Relaxed structures from a DFT study of the As vacancy at the As core of the 90° Shockley partial in GaAs (F-43m)

They can include metastable forms and reference structures, such as a clean host or a free molecule. Learned potentials proposed many of the starting structures, and made any amorphous part.

The defect in the dipole's cell (As287Ga288, charge -3), relaxed in r2SCAN:
575
Lattice="19.6274 -19.6999 0.0151 21.968 19.6999 -0.0305 0 0 16.0337" pbc="T T T"
As 20.426 -16.83 0.015
Ga 22.715 -16.002 0.013
As 22.62 -13.544 0.009
Ga 17.993 -12.714 0.011
As 10.982 -10.251 0.015
As 17.967 -10.251 0.008
As 24.873 -10.243 0.002
Ga 20.285 -9.435 0.007
As 20.321 -6.976 0.007
As 27.191 -7.001 0.002
Ga 22.64 -6.152 0.006
Ga 29.494 -6.197 0.025
Ga 8.593 -6.119 0.016
Ga 15.7 -6.137 0.001
As 29.539 -3.774 0.026
As 8.499 -3.661 0.018
As 22.762 -3.696 0.001
As 36.168 -3.739 0.04
Ga 3.8 -2.87 0.02
Ga 18.191 -2.866 0.002
Ga 25.087 -2.864 0.002
As 18.54 -0.422 0.001
Ga 27.999 0.326 -0.004
Ga 1.096 0.409 0.032
As 35.438 2.836 -0.015
As 21.157 2.868 -0.005
As 14.365 3.004 -0.007
Ga 23.5 3.691 -0.007
Ga 37.736 3.7 -0.02
Ga 16.648 3.757 0.002
As 30.62 6.077 0.014
As 16.714 6.193 0.01
As 23.597 6.151 -0.005
Ga 19.01 6.997 0
Ga 25.936 6.954 -0.001
Ga 32.943 6.953 -0.004
As 12.131 9.422 -0.005
As 19.021 9.444 0.01
As 25.955 9.422 -0.004
Ga 14.42 10.246 0.04
Ga 28.282 10.246 0.007
Ga 21.321 10.265 -0.002
As 21.273 12.72 0.001
As 28.246 12.716 -0.006
Ga 16.652 13.52 0.02
Ga 23.577 13.539 -0.007
As 23.464 15.994 -0.011
Ga 18.802 16.814 0.005
As 3.442 -0.419 0.084
Ga 7.908 0.397 0.061
Ga 30.685 3.571 0.072
As 14.376 12.683 0.097
Ga 31.726 -2.697 0.333
Ga 13.891 0.622 0.271
Ga 32.149 -0.222 0.84
Ga 11.646 0.612 1.304
Ga 12.174 -6.051 1.943
As 12.238 -3.567 1.852
As 29.159 -0.538 1.928
As 34.541 -0.494 1.895
Ga 24.358 0.401 1.93
As 10.974 2.934 1.897
Ga 8.705 7.018 1.948
As 16.969 -16.819 2.013
Ga 19.269 -15.994 2.018
As 19.165 -13.538 2.013
As 26.047 -13.507 1.99
Ga 14.465 -12.751 2.01
Ga 21.469 -12.72 2.011
As 14.466 -10.263 2.005
As 21.435 -10.264 2.009
As 28.306 -10.254 1.992
Ga 30.615 -9.484 2.01
Ga 9.818 -9.398 2.025
Ga 16.796 -9.433 2.014
Ga 23.737 -9.435 2.009
As 30.598 -7.066 2.02
As 16.837 -6.963 2.019
As 23.766 -6.987 2.008
As 9.826 -6.901 2.015
Ga 19.174 -6.151 2.013
Ga 26.073 -6.172 2.004
As 5.019 -3.675 2.03
As 19.304 -3.691 2.018
As 26.163 -3.729 2.001
Ga 21.646 -2.86 2.002
Ga 28.453 -2.874 1.996
Ga 35.004 -2.901 2.041
Ga 14.683 -2.806 1.98
As 21.986 -0.414 1.984
Ga 17.507 0.413 2.032
Ga 39.244 0.42 1.986
As 31.844 2.444 1.951
As 4.237 2.87 2.002
As 17.724 2.872 2.005
As 24.67 2.854 1.977
Ga 34.102 3.546 1.964
Ga 27.071 3.622 1.972
Ga 20.033 3.697 2.002
Ga 6.491 3.753 1.963
Ga 13.216 3.826 1.97
As 27.113 6.106 1.989
As 34.114 6.063 1.98
As 13.273 6.244 2.005
As 20.135 6.154 2.003
Ga 29.47 6.904 2.028
Ga 15.575 7.001 2.014
Ga 22.448 6.979 1.999
As 15.574 9.436 2.033
As 22.475 9.44 2.002
As 29.471 9.407 2.006
Ga 17.864 10.259 2.013
Ga 24.793 10.26 1.999
As 17.815 12.704 2.017
As 24.758 12.724 1.999
Ga 20.1 13.533 2.006
Ga 27.077 13.562 2.001
As 19.984 15.984 1.999
Ga 22.264 16.815 1.989
As 21.943 19.272 1.992
Ga 32.859 -6.197 2.132
Ga 7.339 -2.794 2.066
As 15.214 -0.397 2.061
Ga 4.644 0.42 2.07
As 7.03 -0.339 2.205
As 32.765 -3.777 2.265
As 11.756 -0.359 3.634
Ga 27.808 0.301 3.792
Ga 11.188 -2.749 3.913
As 25.431 -0.441 3.938
Ga 35.701 0.405 3.879
Ga 9.86 3.805 3.927
As 9.849 6.235 3.944
As 20.433 -16.827 4.021
Ga 22.724 -16 4.024
As 15.676 -13.544 4.012
As 22.617 -13.548 4.016
Ga 17.992 -12.722 4.015
Ga 24.908 -12.722 4.009
As 10.979 -10.283 4.017
As 17.969 -10.26 4.013
As 24.865 -10.277 4.01
Ga 27.16 -9.47 4.001
Ga 13.297 -9.398 4
Ga 20.286 -9.442 4.012
As 20.324 -6.985 4.012
As 27.159 -7.043 4.01
As 13.319 -6.903 3.982
Ga 29.466 -6.296 4.022
Ga 22.639 -6.154 4.008
Ga 15.675 -6.111 4.02
Ga 8.669 -6.006 4.025
As 29.448 -3.898 3.996
As 22.76 -3.702 4.004
As 36.196 -3.737 4.022
As 15.775 -3.642 4.031
As 8.695 -3.496 4.032
Ga 3.773 -2.881 4.022
Ga 25.08 -2.877 3.99
Ga 18.16 -2.848 4.018
As 3.437 -0.424 4.021
As 38.088 -0.42 3.959
Ga 1.113 0.415 4.002
Ga 14.056 0.399 4.048
Ga 20.885 0.415 4.018
As 28.21 2.752 3.981
As 14.29 2.874 3.958
As 21.171 2.868 3.999
As 35.411 2.86 3.97
As 7.576 2.998 3.992
Ga 30.685 3.365 3.963
Ga 16.587 3.69 4.002
Ga 23.516 3.686 3.98
Ga 37.729 3.692 3.979
As 30.638 5.953 4.003
As 16.683 6.146 4.014
As 23.609 6.153 3.993
Ga 32.934 6.909 3.982
Ga 12.139 7.028 4.007
Ga 18.985 6.968 4.006
Ga 25.949 6.962 3.984
As 19.007 9.421 4.01
As 25.977 9.44 3.995
As 12.128 9.451 4.015
Ga 14.431 10.229 4.042
Ga 21.307 10.251 4.006
Ga 28.311 10.282 3.998
As 21.263 12.707 4.007
As 28.305 12.774 3.996
Ga 16.664 13.519 4.024
Ga 23.565 13.528 3.999
As 23.445 15.984 3.994
Ga 18.818 16.827 3.997
As 18.529 -0.405 4.076
As 14.4 12.655 4.079
Ga 31.624 -2.911 4.301
Ga 8.069 0.608 4.292
As 31.067 -0.522 4.736
Ga 10.309 0.601 5.329
As 28.837 -0.655 5.797
As 10.945 2.924 5.907
As 16.954 -16.826 6.02
Ga 19.26 -16.003 6.025
As 19.158 -13.544 6.023
As 26.045 -13.505 6.027
Ga 14.497 -12.713 6.013
Ga 21.464 -12.727 6.022
As 21.428 -10.271 6.02
As 28.309 -10.258 6.005
As 14.48 -10.24 6.003
Ga 30.611 -9.469 6.035
Ga 9.816 -9.41 6.016
Ga 16.809 -9.427 6.014
Ga 23.729 -9.446 6.012
As 16.85 -6.965 6.01
As 23.749 -7 6.016
As 30.603 -7.046 6.044
As 9.824 -6.911 6.024
Ga 19.184 -6.152 6.014
Ga 26.055 -6.204 6.013
Ga 12.169 -6.056 6.005
As 26.115 -3.767 6.014
As 4.992 -3.703 6.016
As 19.315 -3.696 6.009
As 12.224 -3.566 6.005
Ga 28.42 -3.044 5.994
Ga 21.656 -2.864 6.007
Ga 35.062 -2.928 6.031
Ga 7.298 -2.813 6.015
As 34.779 -0.473 5.95
As 22.016 -0.421 6.004
Ga 24.36 0.413 5.955
Ga 39.254 0.415 5.952
As 4.232 2.874 6.016
As 17.703 2.87 6.011
As 24.655 2.864 5.986
Ga 27.035 3.647 5.951
Ga 13.236 3.719 5.972
Ga 20.026 3.686 5.999
Ga 34.234 3.658 6.012
Ga 6.497 3.754 6.021
As 20.128 6.148 6.008
As 27.103 6.121 5.986
As 34.152 6.134 5.996
As 13.26 6.168 5.994
Ga 29.465 6.894 5.975
Ga 8.71 7.006 5.966
Ga 15.557 6.974 6.02
Ga 22.446 6.968 5.996
As 15.568 9.415 6.042
As 22.47 9.429 6.006
As 29.469 9.4 5.992
Ga 17.863 10.237 6.015
Ga 24.788 10.246 5.997
As 17.823 12.682 6.015
As 24.747 12.708 6
Ga 20.104 13.532 6.011
Ga 27.062 13.541 5.991
As 19.99 15.987 6.001
Ga 22.272 16.821 6
As 21.98 19.283 5.985
Ga 32.896 -6.259 6.107
Ga 14.637 -2.779 6.056
As 6.747 -0.402 6.097
Ga 4.464 0.409 6.06
Ga 17.331 0.422 6.071
As 31.933 2.756 6.105
As 32.847 -3.839 6.184
As 14.934 -0.329 6.198
Ga 32.494 0.33 6.466
As 10.198 -0.386 7.639
Ga 10.809 -2.775 7.912
As 25.5 -0.427 7.94
Ga 27.902 0.381 7.876
Ga 35.91 0.372 7.911
Ga 9.875 3.773 7.927
As 20.429 -16.829 8.032
Ga 22.718 -16 8.031
As 15.675 -13.537 8.024
As 22.623 -13.542 8.026
Ga 17.993 -12.716 8.028
Ga 24.905 -12.68 8.019
As 10.979 -10.26 8.029
As 17.965 -10.253 8.025
As 24.878 -10.238 8.019
Ga 13.309 -9.421 8.01
Ga 20.284 -9.436 8.024
Ga 27.184 -9.433 8.009
As 20.32 -6.977 8.025
As 27.203 -6.99 8.02
As 13.35 -6.944 7.989
Ga 22.639 -6.152 8.021
Ga 29.512 -6.196 8.046
Ga 8.591 -6.12 8.027
Ga 15.699 -6.139 8.017
As 36.212 -3.789 8.023
As 8.497 -3.662 8.033
As 15.829 -3.682 8.012
As 22.76 -3.694 8.02
As 29.565 -3.749 8.04
Ga 3.8 -2.873 8.037
Ga 18.191 -2.865 8.016
Ga 25.085 -2.867 8.011
As 18.546 -0.421 8.013
As 38.221 -0.438 7.989
Ga 20.877 0.418 7.988
As 28.201 2.83 7.963
As 35.442 2.818 8.015
As 7.632 2.878 8.001
As 21.158 2.869 8.005
As 14.366 3.004 8.008
Ga 30.613 3.588 8.03
Ga 23.501 3.691 7.989
Ga 37.745 3.699 8.008
Ga 16.649 3.759 8.017
As 30.609 6.084 8.014
As 9.843 6.206 7.964
As 16.712 6.196 8.026
As 23.597 6.151 8.002
Ga 32.942 6.941 7.998
Ga 12.141 6.987 7.996
Ga 19.01 6.997 8.015
Ga 25.936 6.951 7.993
As 12.133 9.415 8.009
As 19.019 9.444 8.024
As 25.954 9.42 8.002
Ga 28.282 10.24 7.994
Ga 21.321 10.263 8.013
As 21.272 12.717 8.017
As 28.245 12.712 7.997
Ga 16.678 13.476 8.023
Ga 23.577 13.536 8.008
As 23.463 15.992 8.005
Ga 18.833 16.798 8.015
As 3.447 -0.42 8.104
Ga 1.105 0.41 8.054
Ga 7.906 0.396 8.078
Ga 14.429 10.22 8.053
As 14.395 12.653 8.101
Ga 31.881 -3.013 8.258
Ga 13.893 0.621 8.287
As 32.448 -0.632 8.778
Ga 11.648 0.611 9.319
As 34.729 -0.615 9.817
As 12.239 -3.564 9.867
Ga 24.333 0.417 9.944
As 10.975 2.933 9.913
As 16.98 -16.821 10.034
Ga 19.28 -15.993 10.037
As 19.168 -13.537 10.03
As 26.047 -13.508 10.008
Ga 14.465 -12.752 10.03
Ga 21.472 -12.718 10.028
As 14.463 -10.264 10.023
As 21.438 -10.262 10.025
As 28.307 -10.257 10.01
Ga 30.617 -9.5 10.026
Ga 9.819 -9.39 10.034
Ga 16.795 -9.435 10.031
Ga 23.74 -9.432 10.026
As 30.606 -7.079 10.038
As 16.836 -6.965 10.036
As 23.768 -6.982 10.024
As 9.826 -6.895 10.028
Ga 19.173 -6.152 10.03
Ga 26.077 -6.172 10.021
Ga 12.175 -6.047 9.957
As 5.019 -3.679 10.046
As 19.301 -3.691 10.034
As 26.168 -3.719 10.017
Ga 21.641 -2.859 10.019
Ga 28.48 -2.935 10.039
Ga 14.684 -2.804 9.995
As 28.785 -0.48 9.958
As 21.972 -0.411 10.002
Ga 17.513 0.415 10.046
Ga 39.256 0.421 10.015
As 4.239 2.868 10.02
As 17.727 2.874 10.021
As 24.65 2.866 9.993
Ga 34.145 3.554 10.015
Ga 20.037 3.698 10.017
Ga 27.033 3.651 9.993
Ga 6.492 3.752 9.98
Ga 13.218 3.824 9.987
As 27.099 6.128 10
As 34.1 6.066 10.002
As 13.274 6.242 10.021
As 20.136 6.156 10.02
Ga 8.705 7.014 9.965
Ga 15.577 6.999 10.035
Ga 22.452 6.977 10.013
Ga 29.442 6.954 10.013
As 22.475 9.438 10.018
As 29.462 9.439 10.007
Ga 17.868 10.251 10.034
Ga 24.795 10.256 10.012
As 17.819 12.695 10.043
As 24.758 12.721 10.015
Ga 20.105 13.525 10.026
Ga 27.078 13.556 10.012
As 19.988 15.977 10.024
Ga 22.268 16.81 10.011
As 21.951 19.269 10.016
Ga 35.097 -3.036 10.054
Ga 7.338 -2.796 10.082
As 15.218 -0.395 10.076
Ga 4.643 0.418 10.091
As 31.701 2.765 10.104
As 15.576 9.434 10.059
Ga 32.89 -6.287 10.157
As 7.029 -0.341 10.224
As 32.844 -3.866 10.296
Ga 31.03 0.379 10.485
As 11.759 -0.358 11.65
Ga 11.19 -2.748 11.929
Ga 27.666 0.389 11.928
Ga 9.861 3.803 11.943
As 20.439 -16.829 12.04
Ga 22.728 -15.999 12.041
As 15.674 -13.547 12.031
As 22.618 -13.547 12.033
Ga 17.993 -12.723 12.031
Ga 24.909 -12.721 12.027
As 10.982 -10.255 12.034
As 17.969 -10.261 12.03
As 24.866 -10.276 12.027
Ga 27.162 -9.471 12.019
Ga 13.303 -9.384 12.018
Ga 20.287 -9.442 12.029
As 20.325 -6.984 12.028
As 27.16 -7.041 12.027
As 13.321 -6.893 11.998
Ga 29.472 -6.317 12.041
Ga 22.639 -6.153 12.026
Ga 15.677 -6.106 12.037
Ga 8.671 -6.003 12.041
As 29.468 -3.907 12.032
As 22.758 -3.699 12.019
As 15.775 -3.639 12.047
As 8.696 -3.494 12.048
Ga 3.774 -2.885 12.041
Ga 25.079 -2.877 12.017
Ga 18.16 -2.846 12.036
As 3.434 -0.428 12.043
As 25.354 -0.424 11.986
As 38.063 -0.43 11.963
Ga 1.11 0.412 12.031
Ga 20.883 0.418 12.043
Ga 35.665 0.395 11.978
As 28.164 2.825 12.021
As 14.292 2.874 11.975
As 21.169 2.871 12.019
As 35.413 2.851 12.007
As 7.577 2.996 12.009
Ga 16.59 3.69 12.02
Ga 23.511 3.69 12.011
Ga 37.742 3.689 11.996
As 16.685 6.147 12.035
As 30.591 6.136 12.042
As 9.85 6.233 11.961
As 23.609 6.156 12.015
Ga 32.945 6.948 12.012
Ga 12.141 7.023 12.024
Ga 18.988 6.968 12.026
Ga 25.947 6.967 12.014
As 12.13 9.445 12.033
As 19.007 9.422 12.036
As 25.976 9.443 12.015
Ga 21.31 10.249 12.026
Ga 28.306 10.29 12.018
As 21.263 12.705 12.03
As 28.305 12.779 12.013
Ga 23.566 13.525 12.019
As 23.445 15.981 12.017
Ga 18.823 16.818 12.026
As 36.205 -3.758 12.093
As 18.528 -0.403 12.094
Ga 14.06 0.4 12.063
Ga 30.577 3.661 12.077
Ga 14.433 10.224 12.075
As 14.401 12.651 12.138
Ga 16.67 13.498 12.058
Ga 31.677 -3.015 12.315
Ga 8.071 0.606 12.31
As 31.159 -0.601 12.795
Ga 10.311 0.601 13.346
As 28.857 -0.627 13.792
As 10.945 2.924 13.925
As 16.958 -16.828 14.036
Ga 19.264 -16.004 14.039
As 19.158 -13.545 14.039
As 26.045 -13.506 14.044
Ga 14.506 -12.697 14.033
Ga 21.464 -12.727 14.038
As 21.428 -10.27 14.036
As 28.31 -10.258 14.022
As 14.486 -10.227 14.019
Ga 9.818 -9.396 14.042
Ga 16.814 -9.42 14.032
Ga 23.73 -9.444 14.029
As 16.853 -6.96 14.026
As 23.752 -6.996 14.031
As 9.825 -6.901 14.043
Ga 26.058 -6.198 14.033
Ga 12.171 -6.05 14.023
Ga 19.186 -6.15 14.031
As 26.122 -3.757 14.029
As 4.995 -3.705 14.036
As 19.315 -3.695 14.026
As 12.225 -3.562 14.023
Ga 28.431 -3.033 14.027
Ga 21.655 -2.864 14.028
Ga 7.3 -2.814 14.033
As 34.687 -0.461 14.006
As 22.003 -0.42 14.036
Ga 24.338 0.421 14.03
Ga 39.211 0.409 13.988
As 4.234 2.873 14.034
As 17.704 2.869 14.03
As 24.646 2.87 14.022
As 31.889 2.911 14.042
Ga 13.237 3.719 13.989
Ga 20.027 3.686 14.022
Ga 27.022 3.657 14.033
Ga 34.226 3.7 14.032
Ga 6.498 3.754 14.038
As 20.131 6.148 14.028
As 27.096 6.133 14.026
As 13.26 6.168 14.013
As 34.16 6.168 14.017
Ga 8.71 7.007 13.982
Ga 15.557 6.975 14.041
Ga 22.448 6.968 14.021
As 22.472 9.429 14.027
As 29.461 9.439 14.031
Ga 17.861 10.243 14.043
Ga 24.791 10.246 14.021
As 24.749 12.708 14.02
Ga 20.099 13.535 14.034
Ga 27.065 13.539 14.014
As 19.983 15.991 14.035
Ga 22.267 16.822 14.022
As 21.953 19.282 14.003
Ga 30.613 -9.469 14.051
As 30.602 -7.049 14.065
Ga 35.009 -2.914 14.071
Ga 14.638 -2.777 14.074
As 6.748 -0.403 14.115
Ga 4.465 0.408 14.078
Ga 17.33 0.423 14.09
Ga 29.439 6.953 14.057
As 15.568 9.417 14.072
As 17.817 12.689 14.058
Ga 32.874 -6.2 14.151
As 14.934 -0.327 14.216
As 32.784 -3.771 14.319
Ga 32.438 0.548 14.555
As 10.2 -0.386 15.656
Ga 10.81 -2.774 15.931
Ga 9.876 3.775 15.944
As 15.678 -13.534 16.039
Ga 24.901 -12.683 16.035
Ga 13.312 -9.415 16.029
Ga 27.176 -9.437 16.025
As 13.352 -6.94 16.006
As 15.83 -3.68 16.029
As 25.545 -0.435 15.964
As 38.152 -0.43 16.016
Ga 20.869 0.417 16.019
Ga 35.806 0.367 16.014
As 28.248 2.8 15.99
As 7.633 2.879 16.019
As 9.844 6.208 15.981
Ga 12.141 6.993 16.014
